Relaxed structures: P4/nmm LaOCl(001) on Cmce LaOS(111)

7 cells of LaOCl(001) on 2 of LaOS(111), with [120] along [11-2]; the film is strained by +2.0% and −3.3% in the plane and +1.1% along its normal. The learned potential PET-MAD placed the film on the substrate, for up to three pairs of terminations. DFT then relaxed up to 6 Å on each side of the interface, with the rest of the substrate held and the rest of the film rigid, and the same atoms of each slab alone.

The interface (42 Cl, 82 La, 82 O and 40 S atoms), relaxed in r2SCAN+rVV10:
246
Lattice="4.8002 8.0192 0 -9.6598 8.0192 0 0 0 56" pbc="T T F"
S -8.623 8.359 7.594
S -1.393 8.359 7.594
La -1.698 1.607 8.183
La -2.933 5.776 8.175
La -4.128 9.626 8.183
La -5.363 13.796 8.175
O -3.125 3.44 8.35
O -5.555 11.459 8.35
O -4.535 7.398 8.406
O 2.695 7.398 8.406
S 0.323 3.397 9.328
S -0.285 5.409 9.338
S -2.107 11.416 9.328
S -2.715 13.428 9.338
S -8.538 8.381 9.691
S -1.308 8.381 9.691
O -3.669 5.484 10.306
O -4.91 9.453 10.342
O 2.32 9.453 10.342
O -6.099 13.503 10.306
La -6.544 11.174 10.509
La 0.686 11.174 10.509
La -5.357 7.133 10.593
La 1.873 7.133 10.593
La -0.758 1.983 11.914
La -1.958 5.967 11.921
La -3.188 10.002 11.914
La -4.388 13.986 11.921
O -2.462 3.666 12.211
S 0.865 4.639 12.223
O -4.892 11.685 12.211
S -1.565 12.659 12.223
O -3.625 7.647 12.26
O 3.605 7.647 12.26
S -6.986 7.747 13.224
S 0.244 7.747 13.224
S -7.592 9.75 13.226
S -0.362 9.75 13.226
O -1.258 1.843 14.201
S -5.771 4.831 14.222
S 1.459 4.831 14.222
O -2.446 5.812 14.245
O -3.688 9.862 14.201
O -4.876 13.832 14.245
La -2.924 3.502 14.579
La -4.139 7.512 14.579
La 3.091 7.512 14.579
La -5.354 11.522 14.579
La 0.435 2.33 15.864
La -0.78 6.339 15.864
La -1.995 10.349 15.864
La -3.21 14.358 15.864
O -1.231 3.99 16.241
O -2.473 8.039 16.198
O 4.757 8.039 16.198
S -6.378 9.021 16.22
S 0.853 9.021 16.22
O -3.661 12.009 16.241
S -4.556 4.101 17.217
S -5.163 6.105 17.219
S 2.067 6.105 17.219
S -6.986 12.121 17.217
O -0.016 2.167 18.238
O -1.258 6.217 18.194
S -5.771 9.205 18.215
S 1.459 9.205 18.215
O -2.446 10.186 18.238
O -3.688 14.236 18.194
La -1.709 3.867 18.572
La -2.924 7.877 18.572
La 4.306 7.877 18.572
La -4.139 11.886 18.572
La -6.795 6.704 19.857
La 0.435 6.704 19.857
La -8.01 10.713 19.857
La -0.78 10.713 19.857
O -0.043 4.394 20.191
S -3.948 5.375 20.213
O -8.461 8.364 20.234
O -1.231 8.364 20.234
O -2.473 12.413 20.191
S -6.378 13.395 20.213
S -2.733 2.46 21.212
S -4.556 8.476 21.21
S 2.674 8.476 21.21
S -5.163 10.479 21.212
O 1.147 2.569 22.179
S -3.349 5.581 22.207
O -7.253 6.542 22.223
O -0.02 6.534 22.224
O -1.313 10.576 22.178
S -5.802 13.597 22.215
La -0.54 4.232 22.537
La -8.965 8.219 22.528
La -1.706 8.213 22.53
La -2.95 12.273 22.524
La 0.457 11.091 23.844
La -5.606 7.05 23.94
La 1.623 7.05 23.943
La -6.843 11.096 23.882
O -7.238 8.772 24.119
O 0.012 8.773 24.085
O -1.227 12.768 24.116
O 1.148 4.701 24.189
S -1.351 1.677 24.49
S -3.435 9.837 25.019
S -2.781 6.83 25.102
S -4.604 12.735 25.146
S -5.222 14.746 25.113
S -2.213 4.806 25.172
O -6.553 6.789 26.145
O 0.641 6.769 26.116
O -7.658 10.814 26.1
O -0.308 10.865 26.055
La -8.029 8.57 26.288
La -0.742 8.624 26.269
La -1.925 12.457 26.276
La 0.456 4.471 26.352
S -1.182 1.818 26.586
S -3.366 9.908 27.121
Cl 1.924 5.468 29.147
Cl -3.488 6.648 29.211
Cl -8.978 7.837 29.201
Cl -0.064 8.97 29.23
Cl -1.32 3.476 29.262
Cl -5.834 10.077 29.266
Cl -2.101 12.561 29.29
La -2.867 9.556 30.498
La 1.31 2.722 30.649
La -4.162 3.899 30.59
La -0.764 6.142 30.635
La -6.26 7.309 30.604
La 2.687 8.446 30.556
La -4.94 13.002 30.583
O -0.42 1.549 31.807
O -5.225 5.579 31.843
O 3.704 6.719 31.775
O 0.974 7.312 31.799
O -1.809 7.89 31.81
O -4.546 8.445 31.799
O 1.651 10.167 31.783
O -1.12 10.733 31.753
O -3.881 11.285 31.761
O -6.624 11.896 31.846
O -3.208 14.151 31.81
O 0.284 4.447 31.895
O -2.478 5.006 31.864
O -7.321 8.995 31.881
La -9.032 7.849 33.046
La -0.089 9.036 33.004
La -5.582 10.154 33.041
La -2.156 12.432 33.007
La -1.444 3.276 33.064
La 1.997 5.598 33.066
La -3.516 6.738 33.058
Cl 1.314 2.714 34.387
Cl -4.198 3.86 34.387
Cl -0.761 6.151 34.387
Cl -6.272 7.296 34.387
Cl 2.677 8.442 34.387
Cl -2.835 9.588 34.387
Cl -4.909 13.024 34.387
Cl -1.442 3.29 36.206
Cl 1.995 5.581 36.206
Cl -3.516 6.727 36.206
Cl -9.028 7.872 36.206
Cl -0.079 9.018 36.206
Cl -5.59 10.163 36.206
Cl -2.153 12.455 36.206
La 1.313 2.718 37.551
La -4.198 3.863 37.551
La -0.761 6.154 37.551
La -6.273 7.3 37.551
La 2.676 8.446 37.551
La -2.835 9.591 37.551
La -4.91 13.028 37.551
O -0.406 1.571 38.769
O 0.275 4.434 38.788
O -2.48 5.008 38.769
O -5.237 5.58 38.788
O 3.712 6.726 38.788
O 0.957 7.299 38.769
O -1.8 7.871 38.788
O -4.554 8.444 38.769
O -7.311 9.017 38.788
O 1.638 10.162 38.788
O -1.117 10.736 38.769
O -3.874 11.308 38.788
O -6.629 11.881 38.769
O -3.191 14.172 38.769
La -1.442 3.291 40.005
La 1.995 5.582 40.005
La -3.516 6.728 40.005
La -9.028 7.873 40.005
La -0.079 9.019 40.005
La -5.59 10.165 40.005
La -2.153 12.456 40.005
Cl 1.314 2.714 41.351
Cl -4.198 3.86 41.351
Cl -0.761 6.151 41.351
Cl -6.272 7.296 41.351
Cl 2.677 8.442 41.351
Cl -2.835 9.588 41.351
Cl -4.909 13.024 41.351
Cl -1.442 3.29 43.17
Cl 1.995 5.581 43.17
Cl -3.516 6.727 43.17
Cl -9.028 7.872 43.17
Cl -0.079 9.018 43.17
Cl -5.59 10.163 43.17
Cl -2.153 12.455 43.17
La 1.316 2.719 44.529
La -4.195 3.865 44.529
La -0.758 6.156 44.529
La -6.269 7.302 44.529
La 2.679 8.447 44.529
La -2.832 9.593 44.529
La -4.906 13.03 44.529
O -0.401 1.572 45.745
O -2.475 5.009 45.745
O 0.962 7.3 45.745
O -4.549 8.445 45.745
O -1.112 10.737 45.745
O -6.623 11.882 45.745
O -3.186 14.174 45.745
O 0.282 4.436 45.759
O -5.23 5.581 45.759
O 3.719 6.727 45.759
O -1.792 7.873 45.759
O -7.304 9.018 45.759
O 1.645 10.164 45.759
O -3.866 11.309 45.759
La -1.439 3.292 46.978
La 1.999 5.583 46.978
La -3.513 6.729 46.978
La -9.024 7.874 46.978
La -0.076 9.02 46.978
La -5.587 10.165 46.978
La -2.15 12.457 46.978
Cl 1.317 2.717 48.406
Cl -4.194 3.862 48.406
Cl -0.757 6.154 48.406
Cl -6.268 7.299 48.406
Cl 2.68 8.445 48.406
Cl -2.831 9.59 48.406
Cl -4.905 13.027 48.406

The strained slab of P4/nmm LaOCl(001) alone (42 Cl, 42 La and 42 O atoms), relaxed in r2SCAN+rVV10:
126
Lattice="4.8002 8.0192 0 -9.6598 8.0192 0 0 0 33.6" pbc="T T F"
Cl -1.428 3.285 7.197
Cl 2.009 5.577 7.197
Cl -3.502 6.722 7.197
Cl -9.013 7.868 7.197
Cl -0.065 9.014 7.197
Cl -5.576 10.159 7.197
Cl -2.139 12.45 7.197
La 1.328 2.715 8.61
La -4.183 3.86 8.61
La -0.746 6.152 8.61
La -6.258 7.297 8.61
La 2.691 8.443 8.61
La -2.82 9.588 8.61
La -4.895 13.025 8.61
O -0.391 1.568 9.831
O 0.291 4.432 9.842
O -2.465 5.005 9.831
O -5.221 5.578 9.842
O 3.728 6.723 9.842
O 0.972 7.296 9.831
O -1.783 7.869 9.842
O -4.539 8.442 9.831
O -7.295 9.014 9.842
O 1.654 10.16 9.842
O -1.102 10.733 9.831
O -3.858 11.306 9.842
O -6.613 11.879 9.831
O -3.176 14.17 9.831
La -1.427 3.288 11.063
La 2.01 5.579 11.063
La -3.502 6.724 11.063
La -9.013 7.87 11.063
La -0.064 9.016 11.063
La -5.576 10.161 11.063
La -2.139 12.453 11.063
Cl 1.327 2.712 12.411
Cl -4.184 3.858 12.411
Cl -0.747 6.149 12.411
Cl -6.258 7.295 12.411
Cl 2.69 8.44 12.411
Cl -2.821 9.586 12.411
Cl -4.895 13.023 12.411
Cl -1.428 3.288 14.23
Cl 2.009 5.579 14.23
Cl -3.503 6.725 14.23
Cl -9.014 7.871 14.23
Cl -0.065 9.016 14.23
Cl -5.577 10.162 14.23
Cl -2.14 12.453 14.23
La 1.327 2.716 15.574
La -4.185 3.862 15.574
La -0.747 6.153 15.574
La -6.259 7.298 15.574
La 2.69 8.444 15.574
La -2.822 9.59 15.574
La -4.896 13.026 15.574
O -0.392 1.569 16.793
O 0.288 4.433 16.811
O -2.467 5.006 16.793
O -5.223 5.578 16.811
O 3.725 6.724 16.811
O 0.971 7.297 16.793
O -1.786 7.87 16.811
O -4.541 8.443 16.793
O -7.297 9.015 16.811
O 1.651 10.161 16.811
O -1.103 10.734 16.793
O -3.86 11.306 16.811
O -6.615 11.88 16.793
O -3.178 14.171 16.793
La -1.428 3.289 18.029
La 2.009 5.58 18.029
La -3.502 6.726 18.029
La -9.014 7.872 18.029
La -0.065 9.017 18.029
La -5.577 10.163 18.029
La -2.139 12.454 18.029
Cl 1.327 2.712 19.374
Cl -4.184 3.858 19.374
Cl -0.747 6.149 19.374
Cl -6.258 7.295 19.374
Cl 2.69 8.44 19.374
Cl -2.821 9.586 19.374
Cl -4.895 13.023 19.374
Cl -1.428 3.288 21.193
Cl 2.009 5.579 21.193
Cl -3.503 6.725 21.193
Cl -9.014 7.871 21.193
Cl -0.065 9.016 21.193
Cl -5.577 10.162 21.193
Cl -2.14 12.453 21.193
La 1.33 2.718 22.552
La -4.182 3.863 22.552
La -0.744 6.155 22.552
La -6.256 7.3 22.552
La 2.693 8.446 22.552
La -2.819 9.591 22.552
La -4.893 13.028 22.552
O -0.387 1.57 23.768
O 0.296 4.434 23.782
O -2.461 5.007 23.768
O -5.216 5.58 23.782
O 3.733 6.725 23.782
O 0.976 7.298 23.768
O -1.779 7.871 23.782
O -4.535 8.444 23.768
O -7.29 9.017 23.782
O 1.659 10.162 23.782
O -1.098 10.735 23.768
O -3.853 11.308 23.782
O -6.609 11.881 23.768
O -3.172 14.172 23.768
La -1.425 3.29 25.001
La 2.012 5.581 25.001
La -3.499 6.727 25.001
La -9.01 7.872 25.001
La -0.062 9.018 25.001
La -5.573 10.164 25.001
La -2.136 12.455 25.001
Cl 1.331 2.715 26.429
Cl -4.18 3.861 26.429
Cl -0.743 6.152 26.429
Cl -6.254 7.298 26.429
Cl 2.694 8.443 26.429
Cl -2.817 9.589 26.429
Cl -4.891 13.026 26.429
